Relaxed structures: Ge2Bi2S5

Biaxial strain was applied to Ge2Bi2S5 in the (0001) plane. Positive strain is tensile. Indices refer to the conventional cell of the ordered crystal (P-3m1). The atoms and the rest of the lattice relaxed, so that the only stress is the imposed one.

Ge2Bi2S5 (P-3m1), relaxed in rev-vdW-DF2 (VASP):
{"group": "P-3m1", "cell": {"a": 3.944, "c": 15.601}, "sites": [["Bi", "2c", 0, 0, 0.3182], ["Ge", "2d", "1/3", "2/3", 0.0983], ["S", "1a", 0, 0, 0], ["S", "2d", "1/3", "2/3", 0.4141], ["S", "2d", "1/3", "2/3", 0.8052]]}

Ge2Bi2S5 (P-3m1), relaxed in optPBE-vdW (VASP):
{"group": "P-3m1", "cell": {"a": 3.989, "c": 15.927}, "sites": [["Bi", "2c", 0, 0, 0.3156], ["Ge", "2d", "1/3", "2/3", 0.0978], ["S", "1a", 0, 0, 0], ["S", "2d", "1/3", "2/3", 0.4092], ["S", "2d", "1/3", "2/3", 0.8063]]}

Ge2Bi2S5 (P-3m1), relaxed in LDA (GPAW):
{"group": "P-3m1", "cell": {"a": 3.867, "c": 15.185}, "sites": [["Bi", "2c", 0, 0, 0.3196], ["Ge", "2d", "1/3", "2/3", 0.0981], ["S", "1a", 0, 0, 0], ["S", "2d", "1/3", "2/3", 0.4182], ["S", "2d", "1/3", "2/3", 0.8055]]}

Ge2Bi2S5 (P-3m1), -1.2% biaxial strain in the (0001) plane, relaxed in r2SCAN+rVV10 (VASP):
{"group": "P-3m1", "cell": {"a": 3.877, "c": 15.811}, "sites": [["Bi", "2c", 0, 0, 0.3151], ["Ge", "2d", "1/3", "2/3", 0.0969], ["S", "1a", 0, 0, 0], ["S", "2d", "1/3", "2/3", 0.4104], ["S", "2d", "1/3", "2/3", 0.8079]]}

Ge2Bi2S5 (P-3m1), -1.2% biaxial strain in the (0001) plane, relaxed in rev-vdW-DF2 (VASP):
{"group": "P-3m1", "cell": {"a": 3.897, "c": 15.777}, "sites": [["Bi", "2c", 0, 0, 0.3177], ["Ge", "2d", "1/3", "2/3", 0.0982], ["S", "1a", 0, 0, 0], ["S", "2d", "1/3", "2/3", 0.4142], ["S", "2d", "1/3", "2/3", 0.8056]]}

Ge2Bi2S5 (P-3m1), -1.2% biaxial strain in the (0001) plane, relaxed in LDA (GPAW):
{"group": "P-3m1", "cell": {"a": 3.821, "c": 15.355}, "sites": [["Bi", "2c", 0, 0, 0.3193], ["Ge", "2d", "1/3", "2/3", 0.098], ["S", "1a", 0, 0, 0], ["S", "2d", "1/3", "2/3", 0.4184], ["S", "2d", "1/3", "2/3", 0.8059]]}

Ge2Bi2S5 (P-3m1), +1.2% biaxial strain in the (0001) plane, relaxed in r2SCAN+rVV10 (VASP):
{"group": "P-3m1", "cell": {"a": 3.971, "c": 15.471}, "sites": [["Bi", "2c", 0, 0, 0.3159], ["Ge", "2d", "1/3", "2/3", 0.0971], ["S", "1a", 0, 0, 0], ["S", "2d", "1/3", "2/3", 0.41], ["S", "2d", "1/3", "2/3", 0.8072]]}

Ge2Bi2S5 (P-3m1), +1.2% biaxial strain in the (0001) plane, relaxed in rev-vdW-DF2 (VASP):
{"group": "P-3m1", "cell": {"a": 3.992, "c": 15.428}, "sites": [["Bi", "2c", 0, 0, 0.3186], ["Ge", "2d", "1/3", "2/3", 0.0984], ["S", "1a", 0, 0, 0], ["S", "2d", "1/3", "2/3", 0.414], ["S", "2d", "1/3", "2/3", 0.8049]]}

Ge2Bi2S5 (P-3m1), +1.2% biaxial strain in the (0001) plane, relaxed in LDA (GPAW):
{"group": "P-3m1", "cell": {"a": 3.914, "c": 15.006}, "sites": [["Bi", "2c", 0, 0, 0.32], ["Ge", "2d", "1/3", "2/3", 0.0982], ["S", "1a", 0, 0, 0], ["S", "2d", "1/3", "2/3", 0.4181], ["S", "2d", "1/3", "2/3", 0.8051]]}

Ge2Bi2S5 (P-3m1), +2.4% biaxial strain in the (0001) plane, relaxed in r2SCAN+rVV10 (VASP):
{"group": "P-3m1", "cell": {"a": 4.018, "c": 15.293}, "sites": [["Bi", "2c", 0, 0, 0.3164], ["Ge", "2d", "1/3", "2/3", 0.0972], ["S", "1a", 0, 0, 0], ["S", "2d", "1/3", "2/3", 0.4099], ["S", "2d", "1/3", "2/3", 0.8068]]}

Ge2Bi2S5 (P-3m1), +2.4% biaxial strain in the (0001) plane, relaxed in rev-vdW-DF2 (VASP):
{"group": "P-3m1", "cell": {"a": 4.039, "c": 15.246}, "sites": [["Bi", "2c", 0, 0, 0.3191], ["Ge", "2d", "1/3", "2/3", 0.0986], ["S", "1a", 0, 0, 0], ["S", "2d", "1/3", "2/3", 0.414], ["S", "2d", "1/3", "2/3", 0.8045]]}

Ge2Bi2S5 (P-3m1), +2.4% biaxial strain in the (0001) plane, relaxed in optPBE-vdW (VASP):
{"group": "P-3m1", "cell": {"a": 4.084, "c": 15.583}, "sites": [["Bi", "2c", 0, 0, 0.3166], ["Ge", "2d", "1/3", "2/3", 0.0981], ["S", "1a", 0, 0, 0], ["S", "2d", "1/3", "2/3", 0.4089], ["S", "2d", "1/3", "2/3", 0.8056]]}

Ge2Bi2S5 (P-3m1), +2.4% biaxial strain in the (0001) plane, relaxed in LDA (GPAW):
{"group": "P-3m1", "cell": {"a": 3.96, "c": 14.825}, "sites": [["Bi", "2c", 0, 0, 0.3205], ["Ge", "2d", "1/3", "2/3", 0.0984], ["S", "1a", 0, 0, 0], ["S", "2d", "1/3", "2/3", 0.4181], ["S", "2d", "1/3", "2/3", 0.8047]]}

Ge2Bi2S5 (P-3m1), +2.4% biaxial strain in the (0001) plane, other dimensions held, relaxed in r2SCAN+rVV10 (VASP):
{"group": "P-3m1", "cell": {"a": 4.018, "c": 15.641}, "sites": [["Bi", "2c", 0, 0, 0.3122], ["Ge", "2d", "1/3", "2/3", 0.0961], ["S", "1a", 0, 0, 0], ["S", "2d", "1/3", "2/3", 0.404], ["S", "2d", "1/3", "2/3", 0.8092]]}

Ge2Bi2S5 (P-3m1), +2.4% biaxial strain in the (0001) plane, other dimensions held, relaxed in rev-vdW-DF2 (VASP):
{"group": "P-3m1", "cell": {"a": 4.039, "c": 15.601}, "sites": [["Bi", "2c", 0, 0, 0.3149], ["Ge", "2d", "1/3", "2/3", 0.0974], ["S", "1a", 0, 0, 0], ["S", "2d", "1/3", "2/3", 0.4079], ["S", "2d", "1/3", "2/3", 0.8069]]}

Ge2Bi2S5 (P-3m1), +2.4% biaxial strain in the (0001) plane, other dimensions held, relaxed in LDA (GPAW):
{"group": "P-3m1", "cell": {"a": 3.96, "c": 15.181}, "sites": [["Bi", "2c", 0, 0, 0.3162], ["Ge", "2d", "1/3", "2/3", 0.0972], ["S", "1a", 0, 0, 0], ["S", "2d", "1/3", "2/3", 0.4117], ["S", "2d", "1/3", "2/3", 0.8071]]}
